Relaxed structures: amorphous Ba2Y2O5 on GaN

The learned potential PET-MAD made the insulator by melting and quenching. DFT then relaxed each cell, the stacks only partly.

A periodic stack with two interfaces, and hydrogen caps where the channel is cut (Ba22Ga120H18N120O64Y22), relaxed in r2SCAN:
366
Lattice="9.5674 5.5237 0 -9.5674 5.5237 0 0 0 50.3142" pbc="T T T"
Ga -4.725 2.799 0.008
Ga -0.15 0.151 0.09
Ga -1.577 2.598 0.098
Ga 6.444 5.549 0.437
N 1.695 4.585 0.545
N 1.479 10.148 0.537
N -1.614 4.508 0.578
N 4.796 4.625 0.553
N -6.326 7.296 0.555
N -0.092 7.266 0.579
N -3.204 7.412 0.622
N 3.168 7.431 0.572
N -4.785 4.615 0.654
N -3.213 1.857 0.772
N 0.084 1.919 0.764
N -1.567 10.123 0.808
Ga 1.608 4.599 2.523
Ga -0.017 7.344 2.541
Ga -6.369 7.35 2.523
Ga 3.183 7.372 2.541
Ga 1.585 10.13 2.541
Ga -4.786 4.613 2.58
Ga -1.594 4.598 2.552
Ga 4.753 4.586 2.577
Ga -3.197 7.377 2.558
Ga -3.196 1.869 2.692
Ga 0.02 1.857 2.656
Ga -1.572 10.109 2.706
N 0 0 3.237
N -4.784 2.762 3.237
N -1.595 2.762 3.237
N 1.595 2.762 3.237
N 4.784 2.762 3.237
N -6.378 5.524 3.237
N -3.189 5.524 3.237
N 0 5.524 3.237
N 3.189 5.524 3.237
N 6.378 5.524 3.237
N -1.595 8.286 3.237
N 1.595 8.286 3.237
Ga 0 0 5.194
Ga -4.784 2.762 5.194
Ga -1.595 2.762 5.194
Ga 1.595 2.762 5.194
Ga 4.784 2.762 5.194
Ga -6.378 5.524 5.194
Ga -3.189 5.524 5.194
Ga 0 5.524 5.194
Ga 3.189 5.524 5.194
Ga 6.378 5.524 5.194
Ga -1.595 8.286 5.194
Ga 1.595 8.286 5.194
N -3.189 1.841 5.835
N 0 1.841 5.835
N 3.189 1.841 5.835
N -7.973 4.603 5.835
N -4.784 4.603 5.835
N -1.595 4.603 5.835
N 1.595 4.603 5.835
N 4.784 4.603 5.835
N 7.973 4.603 5.835
N -3.189 7.365 5.835
N 0 7.365 5.835
N 3.189 7.365 5.835
Ga -3.189 1.841 7.792
Ga 0 1.841 7.792
Ga 3.189 1.841 7.792
Ga -7.973 4.603 7.792
Ga -4.784 4.603 7.792
Ga -1.595 4.603 7.792
Ga 1.595 4.603 7.792
Ga 4.784 4.603 7.792
Ga 7.973 4.603 7.792
Ga -3.189 7.365 7.792
Ga 0 7.365 7.792
Ga 3.189 7.365 7.792
N 0 0 8.432
N -4.784 2.762 8.432
N -1.595 2.762 8.432
N 1.595 2.762 8.432
N 4.784 2.762 8.432
N -6.378 5.524 8.432
N -3.189 5.524 8.432
N 0 5.524 8.432
N 3.189 5.524 8.432
N 6.378 5.524 8.432
N -1.595 8.286 8.432
N 1.595 8.286 8.432
Ga 0 0 10.389
Ga -4.784 2.762 10.389
Ga -1.595 2.762 10.389
Ga 1.595 2.762 10.389
Ga 4.784 2.762 10.389
Ga -6.378 5.524 10.389
Ga -3.189 5.524 10.389
Ga 0 5.524 10.389
Ga 3.189 5.524 10.389
Ga 6.378 5.524 10.389
Ga -1.595 8.286 10.389
Ga 1.595 8.286 10.389
N -3.189 1.841 11.029
N 0 1.841 11.029
N 3.189 1.841 11.029
N -7.973 4.603 11.029
N -4.784 4.603 11.029
N -1.595 4.603 11.029
N 1.595 4.603 11.029
N 4.784 4.603 11.029
N 7.973 4.603 11.029
N -3.189 7.365 11.029
N 0 7.365 11.029
N 3.189 7.365 11.029
H -3.189 1.841 12.049
H 0 1.841 12.049
H 3.189 1.841 12.049
H -7.973 4.603 12.049
H -1.595 4.603 12.049
H 4.784 4.603 12.049
H -3.189 7.365 12.049
H 0 7.365 12.049
H 3.189 7.365 12.049
H -3.189 1.841 16.009
H 0 1.841 16.009
H 3.189 1.841 16.009
H -7.973 4.603 16.009
H -1.595 4.603 16.009
H 4.784 4.603 16.009
H -3.189 7.365 16.009
H 0 7.365 16.009
H 3.189 7.365 16.009
N -3.189 1.841 17.029
N 0 1.841 17.029
N 3.189 1.841 17.029
N -7.973 4.603 17.029
N -4.784 4.603 17.029
N -1.595 4.603 17.029
N 1.595 4.603 17.029
N 4.784 4.603 17.029
N 7.973 4.603 17.029
N -3.189 7.365 17.029
N 0 7.365 17.029
N 3.189 7.365 17.029
Ga 0 0 17.669
Ga -4.784 2.762 17.669
Ga -1.595 2.762 17.669
Ga 1.595 2.762 17.669
Ga 4.784 2.762 17.669
Ga -6.378 5.524 17.669
Ga -3.189 5.524 17.669
Ga 0 5.524 17.669
Ga 3.189 5.524 17.669
Ga 6.378 5.524 17.669
Ga -1.595 8.286 17.669
Ga 1.595 8.286 17.669
N 0 0 19.626
N -4.784 2.762 19.626
N -1.595 2.762 19.626
N 1.595 2.762 19.626
N 4.784 2.762 19.626
N -6.378 5.524 19.626
N -3.189 5.524 19.626
N 0 5.524 19.626
N 3.189 5.524 19.626
N 6.378 5.524 19.626
N -1.595 8.286 19.626
N 1.595 8.286 19.626
Ga -3.189 1.841 20.266
Ga 0 1.841 20.266
Ga 3.189 1.841 20.266
Ga -7.973 4.603 20.266
Ga -4.784 4.603 20.266
Ga -1.595 4.603 20.266
Ga 1.595 4.603 20.266
Ga 4.784 4.603 20.266
Ga 7.973 4.603 20.266
Ga -3.189 7.365 20.266
Ga 0 7.365 20.266
Ga 3.189 7.365 20.266
N -3.189 1.841 22.223
N 0 1.841 22.223
N 3.189 1.841 22.223
N -7.973 4.603 22.223
N -4.784 4.603 22.223
N -1.595 4.603 22.223
N 1.595 4.603 22.223
N 4.784 4.603 22.223
N 7.973 4.603 22.223
N -3.189 7.365 22.223
N 0 7.365 22.223
N 3.189 7.365 22.223
Ga 0 0 22.863
Ga -4.784 2.762 22.863
Ga -1.595 2.762 22.863
Ga 1.595 2.762 22.863
Ga 4.784 2.762 22.863
Ga -6.378 5.524 22.863
Ga -3.189 5.524 22.863
Ga 0 5.524 22.863
Ga 3.189 5.524 22.863
Ga 6.378 5.524 22.863
Ga -1.595 8.286 22.863
Ga 1.595 8.286 22.863
N 0 0 24.82
N -4.784 2.762 24.82
N -1.595 2.762 24.82
N 1.595 2.762 24.82
N 4.784 2.762 24.82
N -6.378 5.524 24.82
N -3.189 5.524 24.82
N 0 5.524 24.82
N 3.189 5.524 24.82
N 6.378 5.524 24.82
N -1.595 8.286 24.82
N 1.595 8.286 24.82
Ga 1.591 4.596 25.341
Ga -1.637 4.586 25.443
Ga 4.821 4.583 25.415
Ga -6.349 7.338 25.442
Ga 3.193 7.422 25.444
Ga -0.033 1.821 25.456
Ga -3.183 7.379 25.538
Ga -0.004 7.412 25.455
Ga 6.382 7.359 25.506
Ga -1.589 10.128 25.505
Ga -4.77 4.602 25.556
Ga 1.586 10.126 25.555
N 4.773 4.59 27.349
N -3.13 1.815 27.425
N -0.01 1.858 27.407
N -1.625 4.618 27.392
N 1.595 4.594 27.422
N 7.986 4.621 27.42
N -6.372 7.307 27.386
N -0.009 7.381 27.41
N 3.214 7.408 27.399
N -4.724 4.593 27.53
N -3.207 7.465 27.492
N 1.561 10.073 27.522
Ga 3.22 5.565 27.603
Ga 1.611 2.701 27.722
Ga -0.044 5.543 27.652
Ga 6.378 5.488 28.087
Ga -1.582 2.798 28.17
Ga 4.71 2.787 28.154
Ga -6.382 5.447 28.184
Ga 9.534 5.54 28.203
Ga -3.147 5.636 28.226
Ga 4.87 8.229 28.192
Ga -1.573 8.361 28.216
Ga 1.599 8.215 28.253
O -1.521 3.004 29.947
O 4.101 3.055 29.85
O 6.146 5.206 29.865
O 1.619 7.577 29.944
O 5.014 7.82 29.944
O -0.233 0.358 29.97
O -6.423 5.522 29.967
O -2.783 5.984 29.963
O -1.161 8.538 29.976
Ba 3.572 5.681 30.834
Ba -0.329 6.317 31.021
Y 7.195 6.782 30.975
Y 2.812 1.799 31.215
Ba -4.219 4.374 31.302
Ba -3.256 8.65 31.475
Y 0.263 9.872 31.503
O 2.016 3.642 32.151
O 8.116 5.294 32.539
O -2.844 2.592 32.65
O -7.907 5.855 32.618
O -5.131 6.903 32.586
O -0.079 8.049 32.741
O 4.811 5.565 32.899
Ba -0.164 2.48 33.183
Y -6.189 5.585 33.915
O -5.664 3.502 34.028
Y 5.304 7.27 34.147
Ba 3.658 3.853 34.478
Y 7.912 4.882 34.757
Ba 1.554 7.859 34.77
O 6.996 6.733 35.447
O 0.398 2.672 35.496
O 0.35 10.068 35.534
O 6.227 3.809 35.649
O -6.172 6.856 35.635
O 4.13 6.342 35.976
Y 1.386 0.967 36.415
Y 5.8 5.478 37.179
O 1.165 7.384 37.275
Ba -1.388 2.577 37.367
Ba -4.047 7.388 37.472
O 8.133 5.383 37.65
O -7.494 4.803 37.731
Y -0.003 9.171 37.81
Ba 3.524 8.266 37.998
O 1.054 1.933 38.34
Ba 1.842 4.991 38.446
O 4.661 4.114 38.559
O -1.8 8.196 38.846
O 6.217 6.942 38.931
Y -7.482 5.919 39.514
O -2.717 5.049 39.743
O -5.466 6.855 39.685
Y 7.769 5.399 39.887
O 0.359 9.923 39.982
O 0.029 4.922 40.225
O -6.183 4.068 40.282
Y -1.47 6.746 40.363
O 2.433 6.654 40.382
Y 4.784 3.247 40.615
Y -1.486 3.436 40.976
Y -4.502 5.315 41.083
Ba 4.783 6.988 41.209
O -1.002 1.32 41.283
Y 1.688 8.622 41.325
O 6.246 4.757 41.366
O -3.283 7.194 41.741
O 3.051 3.67 41.924
Y 1.371 5.189 42.061
O 0.036 7.198 42.14
O -3.323 3.732 42.245
O -0.29 3.813 42.725
O -5.898 5.891 42.835
Ba 1.143 1.599 43.094
O 3.028 7.965 43.054
O 1.059 9.902 43.243
Ba -1.509 9.836 43.304
Ba -1.723 5.626 43.847
Ba -5.024 7.779 43.977
Ba -3.032 2.19 44.298
Y -6.191 4.233 44.3
Y 0.993 7.726 44.252
O 1.219 5.621 44.424
O -1.054 7.999 45.047
O 2.299 2.238 45.576
O 7.819 5.912 45.592
O -4.926 2.889 45.747
O -4.962 5.854 45.723
O 1.976 8.89 45.837
O -2.097 4.111 45.879
Ba 2.003 4.623 46.663
Y -3.888 4.427 47.018
Ba 0.15 10.08 47.041
Ba -0.543 2.486 47.054
Ba -1.19 6.805 47.344
Y -6.184 6.951 47.319
Y 3.206 8.115 47.534
Ba 6.064 5.168 47.59
O 4.596 2.97 48.297
O 3.486 5.942 48.298
O 1.598 2.204 48.45
O 0.06 4.876 48.408
O -6.337 4.973 48.36
O -4.334 2.777 48.528
O -3.186 5.793 48.514
O 1.23 8.112 48.45
O -1.754 8.991 48.554
O -1.4 1.032 49.063
Ga 3.224 5.611 50.126
Ga -4.774 8.276 50.138
Ga 1.655 2.71 50.218
Ga -6.397 5.412 50.201
Ga 0.022 5.363 50.179
Ga -3.192 5.549 50.301
Ga 1.457 8.253 50.257
Ga -1.636 8.361 50.284

A periodic stack with two interfaces, and hydrogen caps where the channel is cut (Ba22Ga120H18N120O64Y22), relaxed in r2SCAN:
366
Lattice="9.5674 5.5237 0 -9.5674 5.5237 0 0 0 51.6449" pbc="T T T"
Ga 1.627 8.455 0.014
Ga -0.067 0.043 0.407
Ga -3.199 5.521 0.368
N 1.554 4.556 0.527
N 4.754 4.583 0.529
N -3.196 1.85 0.629
N -4.827 4.607 0.643
N -6.343 7.259 0.552
N -3.14 7.395 0.57
N 0.068 7.42 0.61
N 3.169 7.375 0.593
N -0.008 1.883 0.689
N -1.595 4.606 0.666
N 7.9 4.645 0.675
N -8.071 4.663 0.852
Ga 1.593 4.598 2.512
Ga 4.776 4.605 2.509
Ga -6.37 7.352 2.527
Ga 0.004 1.871 2.632
Ga -4.808 4.591 2.626
Ga -1.571 4.592 2.617
Ga 7.94 4.601 2.625
Ga -3.188 7.399 2.583
Ga 0.014 7.37 2.556
Ga 3.186 7.354 2.553
Ga 6.378 7.359 2.56
Ga 1.595 10.125 2.727
N 0 0 3.237
N -4.784 2.762 3.237
N -1.595 2.762 3.237
N 1.595 2.762 3.237
N 4.784 2.762 3.237
N -6.378 5.524 3.237
N -3.189 5.524 3.237
N 0 5.524 3.237
N 3.189 5.524 3.237
N 6.378 5.524 3.237
N -1.595 8.286 3.237
N 1.595 8.286 3.237
Ga 0 0 5.194
Ga -4.784 2.762 5.194
Ga -1.595 2.762 5.194
Ga 1.595 2.762 5.194
Ga 4.784 2.762 5.194
Ga -6.378 5.524 5.194
Ga -3.189 5.524 5.194
Ga 0 5.524 5.194
Ga 3.189 5.524 5.194
Ga 6.378 5.524 5.194
Ga -1.595 8.286 5.194
Ga 1.595 8.286 5.194
N -3.189 1.841 5.834
N 0 1.841 5.834
N 3.189 1.841 5.834
N -7.973 4.603 5.834
N -4.784 4.603 5.834
N -1.595 4.603 5.834
N 1.595 4.603 5.834
N 4.784 4.603 5.834
N 7.973 4.603 5.834
N -3.189 7.365 5.834
N 0 7.365 5.834
N 3.189 7.365 5.834
Ga -3.189 1.841 7.792
Ga 0 1.841 7.792
Ga 3.189 1.841 7.792
Ga -7.973 4.603 7.792
Ga -4.784 4.603 7.792
Ga -1.595 4.603 7.792
Ga 1.595 4.603 7.792
Ga 4.784 4.603 7.792
Ga 7.973 4.603 7.792
Ga -3.189 7.365 7.792
Ga 0 7.365 7.792
Ga 3.189 7.365 7.792
N 0 0 8.432
N -4.784 2.762 8.432
N -1.595 2.762 8.432
N 1.595 2.762 8.432
N 4.784 2.762 8.432
N -6.378 5.524 8.432
N -3.189 5.524 8.432
N 0 5.524 8.432
N 3.189 5.524 8.432
N 6.378 5.524 8.432
N -1.595 8.286 8.432
N 1.595 8.286 8.432
Ga 0 0 10.389
Ga -4.784 2.762 10.389
Ga -1.595 2.762 10.389
Ga 1.595 2.762 10.389
Ga 4.784 2.762 10.389
Ga -6.378 5.524 10.389
Ga -3.189 5.524 10.389
Ga 0 5.524 10.389
Ga 3.189 5.524 10.389
Ga 6.378 5.524 10.389
Ga -1.595 8.286 10.389
Ga 1.595 8.286 10.389
N -3.189 1.841 11.029
N 0 1.841 11.029
N 3.189 1.841 11.029
N -7.973 4.603 11.029
N -4.784 4.603 11.029
N -1.595 4.603 11.029
N 1.595 4.603 11.029
N 4.784 4.603 11.029
N 7.973 4.603 11.029
N -3.189 7.365 11.029
N 0 7.365 11.029
N 3.189 7.365 11.029
H -3.189 1.841 12.049
H 0 1.841 12.049
H 3.189 1.841 12.049
H -7.973 4.603 12.049
H -1.595 4.603 12.049
H 4.784 4.603 12.049
H -3.189 7.365 12.049
H 0 7.365 12.049
H 3.189 7.365 12.049
H -3.189 1.841 16.009
H 0 1.841 16.009
H 3.189 1.841 16.009
H -7.973 4.603 16.009
H -1.595 4.603 16.009
H 4.784 4.603 16.009
H -3.189 7.365 16.009
H 0 7.365 16.009
H 3.189 7.365 16.009
N -3.189 1.841 17.029
N 0 1.841 17.029
N 3.189 1.841 17.029
N -7.973 4.603 17.029
N -4.784 4.603 17.029
N -1.595 4.603 17.029
N 1.595 4.603 17.029
N 4.784 4.603 17.029
N 7.973 4.603 17.029
N -3.189 7.365 17.029
N 0 7.365 17.029
N 3.189 7.365 17.029
Ga 0 0 17.669
Ga -4.784 2.762 17.669
Ga -1.595 2.762 17.669
Ga 1.595 2.762 17.669
Ga 4.784 2.762 17.669
Ga -6.378 5.524 17.669
Ga -3.189 5.524 17.669
Ga 0 5.524 17.669
Ga 3.189 5.524 17.669
Ga 6.378 5.524 17.669
Ga -1.595 8.286 17.669
Ga 1.595 8.286 17.669
N 0 0 19.626
N -4.784 2.762 19.626
N -1.595 2.762 19.626
N 1.595 2.762 19.626
N 4.784 2.762 19.626
N -6.378 5.524 19.626
N -3.189 5.524 19.626
N 0 5.524 19.626
N 3.189 5.524 19.626
N 6.378 5.524 19.626
N -1.595 8.286 19.626
N 1.595 8.286 19.626
Ga -3.189 1.841 20.266
Ga 0 1.841 20.266
Ga 3.189 1.841 20.266
Ga -7.973 4.603 20.266
Ga -4.784 4.603 20.266
Ga -1.595 4.603 20.266
Ga 1.595 4.603 20.266
Ga 4.784 4.603 20.266
Ga 7.973 4.603 20.266
Ga -3.189 7.365 20.266
Ga 0 7.365 20.266
Ga 3.189 7.365 20.266
N -3.189 1.841 22.223
N 0 1.841 22.223
N 3.189 1.841 22.223
N -7.973 4.603 22.223
N -4.784 4.603 22.223
N -1.595 4.603 22.223
N 1.595 4.603 22.223
N 4.784 4.603 22.223
N 7.973 4.603 22.223
N -3.189 7.365 22.223
N 0 7.365 22.223
N 3.189 7.365 22.223
Ga 0 0 22.863
Ga -4.784 2.762 22.863
Ga -1.595 2.762 22.863
Ga 1.595 2.762 22.863
Ga 4.784 2.762 22.863
Ga -6.378 5.524 22.863
Ga -3.189 5.524 22.863
Ga 0 5.524 22.863
Ga 3.189 5.524 22.863
Ga 6.378 5.524 22.863
Ga -1.595 8.286 22.863
Ga 1.595 8.286 22.863
N 0 0 24.82
N -4.784 2.762 24.82
N -1.595 2.762 24.82
N 1.595 2.762 24.82
N 4.784 2.762 24.82
N -6.378 5.524 24.82
N -3.189 5.524 24.82
N 0 5.524 24.82
N 3.189 5.524 24.82
N 6.378 5.524 24.82
N -1.595 8.286 24.82
N 1.595 8.286 24.82
Ga -0.002 1.896 25.427
Ga 7.932 4.579 25.371
Ga 1.645 10.097 25.398
Ga -3.186 1.849 25.495
Ga -4.779 4.606 25.501
Ga -1.607 4.612 25.536
Ga 1.595 4.613 25.508
Ga 4.78 4.607 25.487
Ga -6.363 7.365 25.506
Ga -3.188 7.364 25.496
Ga 0.005 7.355 25.476
Ga 3.204 7.357 25.484
N -1.589 10.111 27.304
N 0.023 1.846 27.415
N -3.156 1.854 27.438
N -4.803 4.619 27.441
N 4.813 4.643 27.426
N 0.037 7.338 27.41
N -3.136 7.411 27.434
N 3.233 7.35 27.417
N 1.627 10.084 27.359
Ga 0.023 11.015 27.435
N -1.631 4.612 27.509
N 1.596 4.595 27.479
N -6.32 7.363 27.466
Ga 6.449 5.528 28.046
Ga -1.515 8.302 28.046
Ga 1.648 2.74 28.105
Ga -4.754 2.787 28.09
Ga 4.852 2.812 28.117
Ga -6.388 5.513 28.136
Ga -0.024 5.521 28.145
Ga 3.206 5.525 28.114
Ga 1.635 8.238 28.062
Ga -1.597 2.767 28.198
Ga -3.256 5.594 28.197
O -1.155 8.665 29.821
O 1.608 2.58 29.934
O -4.729 2.755 29.934
O 5.007 3.089 29.915
O -6.848 5.373 29.914
O 6.787 5.461 29.861
O 1.76 8.168 29.868
O -1.384 2.603 30.002
O 3.234 5.467 29.989
O -0.027 5.587 30
O -3.587 5.833 29.958
Ba 0.019 0.625 30.519
Y 5.043 6.306 30.891
Y 1.616 4.445 31.069
Y -2.864 8.982 31.114
Y 0.177 7.537 31.202
Y 3.181 9.145 31.199
Ba -2.188 4.542 31.406
Ba -5.815 7.092 31.392
O 5.921 5.017 32.521
O -1.766 7.551 32.49
O 1.184 9.224 32.494
O 4.113 7.477 32.559
O 0.994 5.987 32.676
O 2.438 3.364 32.791
O -5.566 4.889 33.054
Ba 3.339 5.366 33.907
O -2.384 3.339 33.952
Ba 7.696 6.084 34.067
Y -4.431 3.002 34.157
Y -7.502 4.381 34.399
Ba -0.335 6.933 34.458
Ba -4.342 6.253 35.044
O -8.832 5.809 35.326
O 5.297 6.764 35.596
O -5.636 4.064 35.674
O 1.332 8.378 35.801
O 4.29 2.728 35.912
O 7.424 4.513 35.939
Ba 1.755 2.727 36
Y 5.241 4.617 36.591
O 3.161 5.452 36.916
Y -0.22 9.718 36.89
Y 3.586 7.762 37.083
Ba -2.352 1.737 37.629
O -4.255 3.101 38.186
O 0.948 3.621 38.267
O -0.883 8.271 38.424
O 5.875 5.135 38.533
O 9.097 5.596 38.499
Ba -1.08 4.973 39.069
Y 2.475 5.12 39.12
O 2.804 7.395 39.129
Y -2.068 9.732 39.597
Ba 0.822 1.482 40.168
O 0.754 5.719 40.398
Ba -5.104 3.316 40.469
Ba 0.772 8.192 40.517
O -1.323 3.114 40.774
O 3.465 4.049 40.815
O -2.407 8.304 41.24
O -6.603 5.428 41.272
O 8.297 5.427 41.292
Ba -4.879 7.376 41.746
O 5.276 6.99 42.219
Y -2.13 1.754 42.289
Y 4.2 5.155 42.505
Ba 0.215 4.549 42.632
Y -1.594 9.504 42.938
O 0.406 8.691 43.214
O 0.977 2.302 43.399
Ba -7.632 5.406 43.608
O 5.759 4.085 43.695
O 2.616 5.148 43.94
O -2.112 3.23 43.982
O 8.145 5.921 44.025
O -5.591 7.325 44.25
Y 2.425 3.146 45.063
Y -0.484 1.988 45.195
Ba 0.898 7.083 45.249
Ba 5.797 6.362 45.345
Y -3.908 8.277 45.449
O -2.206 6.88 45.457
Y -2.135 4.731 45.597
O 0.017 4.308 45.677
O 1.386 1.532 46.253
O -1.854 1.691 46.84
O 3.84 3.308 46.776
O 6.514 4.123 46.972
O 1.717 8.273 47.138
O -2.971 4.488 47.504
O 4.652 6.767 47.546
Ba -6.477 6.587 48.138
Ba 8.649 5.042 48.182
Ba 0.395 3.843 48.412
Y 4.844 4.618 48.432
Y -3.124 2.464 48.491
Ba -2.305 6.944 48.54
Y 3.019 7.697 48.712
O -4.64 8.136 49.632
O 3.059 5.622 49.661
O 6.412 5.693 49.672
O 1.646 2.116 49.795
O -1.432 2.701 49.819
O -4.752 2.988 49.816
O -0.435 5.739 49.78
O -1.208 8.744 49.839
O 2.362 9.55 50.207
Ga 1.616 2.659 51.531
Ga 3.133 5.515 51.505
Ga -0.034 5.585 51.524
Ga 6.348 5.562 51.495
Ga -4.784 8.246 51.461
Ga -4.779 2.76 51.605
Ga -1.596 2.766 51.603
Ga -6.518 5.345 51.616
Ga -1.499 8.365 51.563
